Relaxed surfaces of W2C (Pbcn)

Miller indices refer to the conventional cell with roughly a = 4.8 Å, b = 6.1 Å, c = 5.2 Å. A slab's termination, or an adsorbate's site, needn't be the most stable one. Unless it was free, the lattice is the bulk crystal's, which may come from another functional.

A (102) slab (16 C and 32 W atoms), relaxed in r2SCAN:
48
Lattice="6.0794 0 0 0 10.7732 0 0 0 23.8574" pbc="T T F"
C 0.778 9.387 7.549
C 3.815 0.559 8.206
C 2.266 5.917 8.208
W 0.882 7.551 8.429
W 2.398 2.121 8.537
W 5.152 2.164 8.533
W 3.643 7.472 8.613
W 2.409 9.875 8.658
W 5.4 10.001 8.727
W 3.676 4.431 8.754
W 0.721 4.653 8.85
C 0.734 2.691 9.618
C 5.346 8.086 9.63
W 5.365 6.151 10.517
W 0.738 0.766 10.566
W 3.76 0.88 10.558
W 2.276 6.219 10.561
C 2.295 10.112 10.716
C 3.785 4.732 10.751
W 2.218 3.312 10.982
W 5.336 3.299 11.018
W 0.723 8.69 11.013
W 3.84 8.719 10.993
C 5.338 1.429 11.932
C 0.742 6.827 11.925
W 0.744 4.957 12.839
W 5.356 10.34 12.844
W 3.861 4.944 12.876
W 2.239 10.31 12.865
C 2.294 3.524 13.107
C 3.784 8.918 13.141
W 3.804 2.037 13.296
W 0.715 2.105 13.34
W 2.319 7.376 13.299
W 5.341 7.49 13.292
C 0.734 0.17 14.227
C 5.345 5.565 14.239
W 5.358 3.603 15.007
W 2.404 3.825 15.103
W 0.679 9.028 15.131
W 2.436 0.784 15.244
W 3.67 9.154 15.2
W 0.928 6.092 15.324
W 3.681 6.135 15.32
W 5.198 0.705 15.429
C 3.813 2.34 15.649
C 2.265 7.697 15.652
C 5.302 9.642 16.308

A (102) slab with H2O added as an adsorbate (16 C, 2 H, 1 O and 32 W atoms), relaxed in r2SCAN with the first 25 atoms held:
51
Lattice="6.0794 0 0 0 10.7732 0 0 0 23.8574" pbc="T T F"
C 0.778 9.387 6.299
C 3.815 0.559 6.956
C 2.266 5.917 6.958
W 0.882 7.551 7.179
W 2.398 2.121 7.287
W 5.152 2.164 7.283
W 3.643 7.472 7.363
W 2.409 9.875 7.408
W 3.676 4.431 7.504
W 5.4 10.001 7.477
W 0.721 4.653 7.6
C 0.734 2.691 8.368
C 5.346 8.086 8.38
W 0.738 0.766 9.316
W 3.76 0.88 9.308
W 2.276 6.219 9.311
W 5.365 6.151 9.267
C 3.785 4.732 9.501
C 2.295 10.112 9.466
W 2.218 3.312 9.732
W 3.84 8.719 9.743
W 5.336 3.299 9.768
W 0.723 8.69 9.763
C 5.338 1.429 10.682
C 0.742 6.827 10.675
W 3.863 4.933 11.643
W 0.74 4.958 11.602
W 2.245 10.318 11.605
W 5.351 10.336 11.584
C 2.293 3.512 11.857
C 3.778 8.905 11.876
W 5.35 7.484 12.036
W 3.808 2.032 12.054
W 0.712 2.106 12.091
W 2.321 7.368 12.066
C 0.727 0.183 12.97
C 5.342 5.558 13.011
W 5.358 3.57 13.744
W 0.704 9.041 13.828
W 2.404 3.819 13.863
W 3.662 9.167 13.921
W 2.436 0.781 13.99
W 0.95 6.097 14.105
W 3.648 6.128 14.097
W 5.186 0.668 14.185
C 3.817 2.321 14.407
C 2.263 7.73 14.411
C 5.328 9.549 15.071
O 5.277 6.701 15.707
H 5.296 7.71 15.772
H 5.249 6.29 16.579

A (102) slab with H2O added as an adsorbate (16 C, 2 H, 1 O and 32 W atoms), relaxed in r2SCAN with the first 25 atoms held:
51
Lattice="6.0794 0 0 0 10.7732 0 0 0 23.8574" pbc="T T F"
C 0.778 9.387 6.299
C 3.815 0.559 6.956
C 2.266 5.917 6.958
W 0.882 7.551 7.179
W 2.398 2.121 7.287
W 5.152 2.164 7.283
W 3.643 7.472 7.363
W 2.409 9.875 7.408
W 3.676 4.431 7.504
W 5.4 10.001 7.477
W 0.721 4.653 7.6
C 0.734 2.691 8.368
C 5.346 8.086 8.38
W 0.738 0.766 9.316
W 3.76 0.88 9.308
W 2.276 6.219 9.311
W 5.365 6.151 9.267
C 3.785 4.732 9.501
C 2.295 10.112 9.466
W 2.218 3.312 9.732
W 3.84 8.719 9.743
W 5.336 3.299 9.768
W 0.723 8.69 9.763
C 5.338 1.429 10.682
C 0.742 6.827 10.675
W 3.875 4.932 11.635
W 0.739 4.952 11.584
W 2.239 10.317 11.606
W 5.354 10.338 11.588
C 2.297 3.517 11.854
C 3.78 8.911 11.879
W 3.807 2.032 12.05
W 5.339 7.483 12.036
W 0.712 2.105 12.093
W 2.322 7.372 12.062
C 0.728 0.173 12.977
C 5.333 5.572 13.017
W 5.371 3.588 13.75
W 2.415 3.827 13.853
W 0.677 9.027 13.86
W 3.653 9.181 13.923
W 2.43 0.789 13.994
W 0.965 6.093 14.049
W 3.67 6.148 14.146
W 5.189 0.688 14.183
C 3.818 2.332 14.401
C 2.257 7.73 14.394
C 5.297 9.588 15.072
O 4.539 6.716 16.126
H 4.877 7.64 16.09
H 5.227 6.145 16.493

A (102) slab with NH3 added as an adsorbate (16 C, 3 H, 1 N and 32 W atoms), relaxed in r2SCAN with the first 25 atoms held:
52
Lattice="6.0794 0 0 0 10.7732 0 0 0 23.8574" pbc="T T F"
C 0.778 9.387 6.299
C 3.815 0.559 6.956
C 2.266 5.917 6.958
W 0.882 7.551 7.179
W 2.398 2.121 7.287
W 5.152 2.164 7.283
W 3.643 7.472 7.363
W 2.409 9.875 7.408
W 3.676 4.431 7.504
W 5.4 10.001 7.477
W 0.721 4.653 7.6
C 0.734 2.691 8.368
C 5.346 8.086 8.38
W 0.738 0.766 9.316
W 3.76 0.88 9.308
W 2.276 6.219 9.311
W 5.365 6.151 9.267
C 3.785 4.732 9.501
C 2.295 10.112 9.466
W 2.218 3.312 9.732
W 3.84 8.719 9.743
W 5.336 3.299 9.768
W 0.723 8.69 9.763
C 5.338 1.429 10.682
C 0.742 6.827 10.675
W 3.875 4.933 11.62
W 0.746 4.953 11.583
W 2.236 10.315 11.607
W 5.354 10.339 11.594
C 2.304 3.521 11.856
C 3.781 8.916 11.882
W 3.807 2.033 12.048
W 5.33 7.482 12.037
W 0.72 2.104 12.089
W 2.315 7.385 12.057
C 0.731 0.171 12.98
C 5.328 5.572 13.003
W 5.38 3.593 13.743
W 2.422 3.834 13.856
W 0.667 9.023 13.874
W 3.656 9.184 13.929
W 2.431 0.793 13.995
W 0.954 6.091 14.042
W 5.193 0.7 14.181
W 3.71 6.156 14.177
C 3.82 2.341 14.402
C 2.26 7.717 14.377
C 5.292 9.617 15.073
N 4.209 6.576 16.334
H 4.774 7.426 16.364
H 4.719 5.823 16.78
H 3.36 6.753 16.861
